Relaxed structures: I41md TaAs(001) on P213 CoSi(100)

8 cells of TaAs(001) on 5 of CoSi(100), with [110] along [012]; the film is strained by +0.6% and +0.6% in the plane and −0.4% along its normal. The learned potential PET-MAD placed the film on the substrate, for up to three pairs of terminations. DFT then relaxed up to 6 Å on each side of the interface, with the rest of the substrate held and the rest of the film rigid, and the same atoms of each slab alone.

The interface (32 As, 60 Co, 60 Si and 32 Ta atoms), relaxed in r2SCAN+rVV10:
184
Lattice="4.3759 8.7518 0 -8.7518 4.3759 0 0 0 38.4" pbc="T T F"
Co 0.474 1.757 7.62
Si -1.705 2.561 7.553
Co -3.902 6.132 7.62
Co 0.473 6.132 7.62
Si -6.081 6.937 7.553
Si -1.705 6.937 7.553
Si 2.671 6.937 7.553
Co -3.902 10.508 7.62
Co 0.474 10.508 7.62
Si -1.705 11.313 7.553
Si -3.958 3.941 8.196
Si 0.418 3.941 8.196
Si -3.958 8.317 8.196
Si 0.418 8.317 8.196
Si -3.958 12.693 8.196
Co -6.108 4.793 8.429
Co -1.732 4.793 8.429
Co -6.108 9.169 8.429
Co -1.732 9.169 8.429
Co 2.644 9.169 8.429
Si -0.408 1.772 9.695
Co -2.637 2.651 9.708
Si -4.784 6.148 9.695
Si -0.408 6.148 9.695
Co -7.013 7.027 9.708
Co -2.637 7.027 9.708
Co 1.739 7.027 9.708
Si -4.784 10.524 9.695
Si -0.408 10.524 9.695
Co -2.637 11.402 9.708
Si -6.983 4.781 10.51
Si -2.607 4.781 10.51
Si 1.769 4.781 10.51
Si -2.607 9.157 10.51
Si 1.769 9.157 10.51
Co -4.836 3.902 10.589
Co -0.46 3.902 10.589
Co -4.836 8.278 10.589
Co -0.46 8.278 10.589
Co 3.916 8.278 10.589
Co 0.455 1.722 11.841
Co -3.921 6.098 11.841
Co 0.455 6.098 11.841
Co -3.921 10.474 11.841
Co 0.455 10.474 11.841
Si -1.78 2.591 11.882
Si -6.156 6.967 11.882
Si -1.78 6.967 11.882
Si 2.596 6.967 11.882
Si -1.78 11.343 11.882
Si -3.966 3.966 12.696
Si 0.41 3.966 12.696
Co -6.108 4.832 12.742
Co -1.732 4.832 12.742
Si -3.966 8.342 12.696
Si 0.41 8.342 12.696
Co -6.108 9.207 12.742
Co -1.732 9.207 12.742
Co 2.644 9.207 12.742
Si -3.966 12.718 12.696
Co -2.644 2.644 14.019
Co -7.019 7.019 14.019
Co -2.644 7.019 14.019
Co 1.732 7.019 14.019
Co -2.644 11.395 14.019
Si -0.41 1.778 14.064
Si -4.786 6.154 14.064
Si -0.41 6.154 14.064
Si -4.786 10.53 14.064
Si -0.41 10.53 14.064
Co -4.839 3.915 14.922
Co -0.446 3.92 14.926
Si -6.977 4.789 14.881
Si -2.595 4.787 14.869
Si 1.779 4.787 14.88
Co -4.83 8.296 14.929
Co -0.461 8.289 14.926
Co 3.924 8.289 14.927
Si -2.602 9.16 14.877
Si 1.779 9.154 14.87
Co 0.462 1.735 16.21
Si -1.762 2.581 16.234
Co -3.921 6.092 16.206
Co 0.47 6.106 16.217
Co -3.908 10.476 16.218
Co 0.453 10.457 16.198
Si -6.141 6.974 16.269
Si -1.778 6.98 16.276
Si 2.61 6.984 16.28
Si -1.783 11.353 16.27
Si -3.966 3.934 17.017
Si 0.411 3.977 17.09
Co -6.091 4.833 17.122
Co -1.691 4.836 17.065
Si -3.977 8.332 17.077
Si 0.426 8.318 17.053
Co -6.113 9.223 17.095
Co -1.741 9.194 17.104
Co 2.619 9.212 17.094
Si -3.962 12.729 17.05
Co -2.658 2.577 18.321
Co -7.062 7.039 18.401
Co -2.691 7.006 18.438
Co 1.734 7.022 18.449
Co -2.655 11.448 18.408
Si -0.44 10.524 18.5
Si -0.431 1.824 18.572
Si -4.822 6.14 18.581
Si -0.479 6.115 18.588
Si -4.78 10.54 18.561
Si -2.698 4.726 19.006
Si 1.773 4.825 19.212
Co -4.878 8.325 19.227
Co -0.469 8.272 19.166
Co 3.819 8.403 19.173
Si -2.587 9.228 19.231
Co -4.806 3.921 19.283
Si -7.079 4.898 19.264
Si 1.639 9.176 19.304
Co -0.517 3.941 19.439
Ta -1.519 1.877 21.128
Ta 0.646 6.286 21.084
Ta -7.006 7.396 21.129
Ta -0.408 9.671 21.212
Ta -4.838 11.781 21.239
Ta -2.567 5.29 21.349
Ta -5.965 4.053 21.413
Ta -3.753 8.407 21.352
As -3.647 3.041 22.139
As -0.412 4.103 22.091
As -1.439 7.44 22.145
As -8.151 5.236 22.174
As -4.881 6.26 22.169
As 1.733 8.468 22.174
As -5.948 9.579 22.161
As -2.679 10.642 22.198
Ta 0.093 2.481 24.111
Ta -4.278 4.638 24.106
Ta -0.977 5.752 24.104
Ta 2.284 6.839 24.14
Ta -5.376 7.943 24.115
Ta -2.082 9.025 24.128
Ta 1.195 10.133 24.112
Ta -3.188 12.329 24.147
As -2.08 3.568 25.064
As 1.19 4.653 25.066
As -6.467 5.757 25.072
As -3.179 6.834 25.058
As 0.102 7.94 25.075
As 3.374 9.046 25.07
As -4.274 10.126 25.073
As -0.992 11.22 25.064
Ta -3.728 3.016 27.007
Ta -0.446 4.11 27.007
Ta -8.104 5.204 27.007
Ta -4.822 6.298 27.007
Ta -1.54 7.392 27.007
Ta 1.742 8.486 27.007
Ta -5.916 9.58 27.007
Ta -2.634 10.674 27.007
As -1.54 1.922 27.98
As -5.916 4.109 27.98
As -2.634 5.204 27.98
As 0.648 6.298 27.98
As -7.01 7.391 27.98
As -3.728 8.485 27.98
As -0.447 9.579 27.98
As -4.822 11.767 27.98
Ta -2.086 3.561 29.981
Ta 1.196 4.655 29.981
Ta -6.462 5.749 29.981
Ta -3.18 6.843 29.981
Ta 0.102 7.936 29.981
Ta 3.384 9.03 29.981
Ta -4.274 10.124 29.981
Ta -0.992 11.218 29.981
As 0.099 2.465 30.932
As -4.277 4.653 30.932
As -0.995 5.747 30.932
As 2.287 6.841 30.932
As -5.371 7.935 30.932
As -2.089 9.029 30.932
As 1.193 10.123 30.932
As -3.183 12.311 30.932

The strained slab of I41md TaAs(001) alone (32 As and 32 Ta atoms), relaxed in r2SCAN+rVV10:
64
Lattice="4.3759 8.7518 0 -8.7518 4.3759 0 0 0 22.4" pbc="T T F"
Ta -1.535 1.934 6.248
Ta -5.911 4.122 6.248
Ta -2.629 5.215 6.248
Ta 0.653 6.309 6.248
Ta -7.005 7.403 6.248
Ta -3.723 8.497 6.248
Ta -0.441 9.591 6.248
Ta -4.817 11.779 6.248
As -3.723 3.027 7.02
As -0.441 4.122 7.02
As -8.099 5.215 7.02
As -4.817 6.309 7.02
As -1.535 7.404 7.02
As 1.747 8.497 7.02
As -5.911 9.591 7.02
As -2.629 10.685 7.02
Ta 0.105 2.481 8.997
Ta -4.27 4.669 8.997
Ta -0.988 5.763 8.997
Ta 2.293 6.856 8.997
Ta -5.364 7.95 8.997
Ta -2.083 9.044 8.997
Ta 1.2 10.139 8.997
Ta -3.176 12.326 8.997
As -2.082 3.575 9.955
As 1.2 4.669 9.955
As -6.458 5.763 9.955
As -3.176 6.856 9.955
As 0.105 7.95 9.955
As 3.387 9.044 9.955
As -4.27 10.138 9.955
As -0.988 11.232 9.955
Ta -3.723 3.027 11.895
Ta -0.441 4.121 11.895
Ta -8.099 5.215 11.895
Ta -4.817 6.309 11.895
Ta -1.535 7.403 11.895
Ta 1.747 8.497 11.895
Ta -5.911 9.591 11.895
Ta -2.629 10.685 11.895
As -1.535 1.933 12.867
As -5.911 4.121 12.867
As -2.629 5.215 12.867
As 0.653 6.309 12.867
As -7.005 7.403 12.867
As -3.723 8.497 12.867
As -0.441 9.591 12.867
As -4.817 11.779 12.867
Ta -2.081 3.572 14.869
Ta 1.201 4.666 14.869
Ta -6.457 5.76 14.869
Ta -3.175 6.854 14.869
Ta 0.107 7.948 14.869
Ta 3.389 9.042 14.869
Ta -4.269 10.136 14.869
Ta -0.987 11.23 14.869
As 0.104 2.477 15.82
As -4.271 4.665 15.82
As -0.99 5.759 15.82
As 2.292 6.853 15.82
As -5.366 7.947 15.82
As -2.084 9.041 15.82
As 1.198 10.135 15.82
As -3.178 12.323 15.82
